Relaxed surfaces of Np3Ni2B2N3 (I4/mmm)

Miller indices refer to the conventional cell with roughly a = 3.5 Å, c = 20.1 Å. A slab's termination, or an adsorbate's site, needn't be the most stable one. Unless it was free, the lattice is the bulk crystal's, which may come from another functional.

A (001) slab (2 B, 3 N, 2 Ni and 3 Np atoms, net moment 11.1 μB), relaxed in RPBE with the first 5 atoms held:
10
Lattice="3.5142 0 0 0 3.5142 0 0 0 23.0385" pbc="T T F"
N 0 0 6.547
Np 1.757 1.757 6.453
N 1.757 1.757 8.727
Np 0 0 8.917
B 1.757 1.757 10.228
Ni 1.757 0 11.436
Ni 0 1.757 11.436
B 0 0 12.654
Np 1.757 1.757 13.896
N 0 0 14.159

A (001) slab (2 B, 3 N, 2 Ni and 3 Np atoms, net moment 3.4 μB), relaxed in RPBE with the first 6 atoms held:
10
Lattice="3.5142 0 0 0 3.5142 0 0 0 23.0385" pbc="T T F"
N 0 0 6.382
Np 1.757 1.757 6.644
B 0 0 7.888
Ni 1.757 0 9.105
Ni 0 1.757 9.105
B 1.757 1.757 10.311
Np 0 0 11.594
N 1.757 1.757 11.83
N 0 0 13.978
Np 1.757 1.757 14.086

A (001) slab with C added as an adsorbate (4 B, 1 C, 6 N, 4 Ni and 6 Np atoms, net moment 5.5 μB), relaxed in RPBE with the first 12 atoms held:
21
Lattice="3.5142 3.5142 0 -3.5142 3.5142 0 0 0 23.0385" pbc="T T F"
N 0 0 6.382
N 0 3.514 6.382
Np -1.757 1.757 6.644
Np 1.757 1.757 6.644
B 0 0 7.888
B 0 3.514 7.888
Ni 0 1.757 9.105
Ni -1.757 3.514 9.105
Ni 1.757 3.514 9.105
Ni 0 5.271 9.105
B -1.757 1.757 10.311
B 1.757 1.757 10.311
Np 0 0 11.634
Np 0 3.514 11.558
N -1.757 1.757 11.825
N 1.757 1.757 11.825
N 0 3.514 13.759
N -3.513 3.513 13.979
Np -1.756 1.756 14.176
Np 1.756 1.758 14.176
C 0.007 3.507 15.119

A (001) slab with CH3 added as an adsorbate (4 B, 1 C, 3 H, 6 N, 4 Ni and 6 Np atoms, net moment 6.2 μB), relaxed in RPBE with the first 12 atoms held:
24
Lattice="3.5142 3.5142 0 -3.5142 3.5142 0 0 0 23.0385" pbc="T T F"
N 0 0 6.382
N 0 3.514 6.382
Np -1.757 1.757 6.644
Np 1.757 1.757 6.644
B 0 0 7.888
B 0 3.514 7.888
Ni 0 1.757 9.105
Ni -1.757 3.514 9.105
Ni 1.757 3.514 9.105
Ni 0 5.271 9.105
B -1.757 1.757 10.311
B 1.757 1.757 10.311
Np -0.001 0.001 11.599
Np 0.001 3.515 11.599
N -1.757 1.759 11.837
N -1.756 5.27 11.825
N -0.011 0.012 13.897
N 0.006 3.519 13.896
Np -1.758 1.761 14.119
Np -1.756 5.271 14.178
C -1.711 5.163 16.667
H 0.974 2.244 17.092
H -1.81 4.139 17.072
H -0.774 5.582 17.078
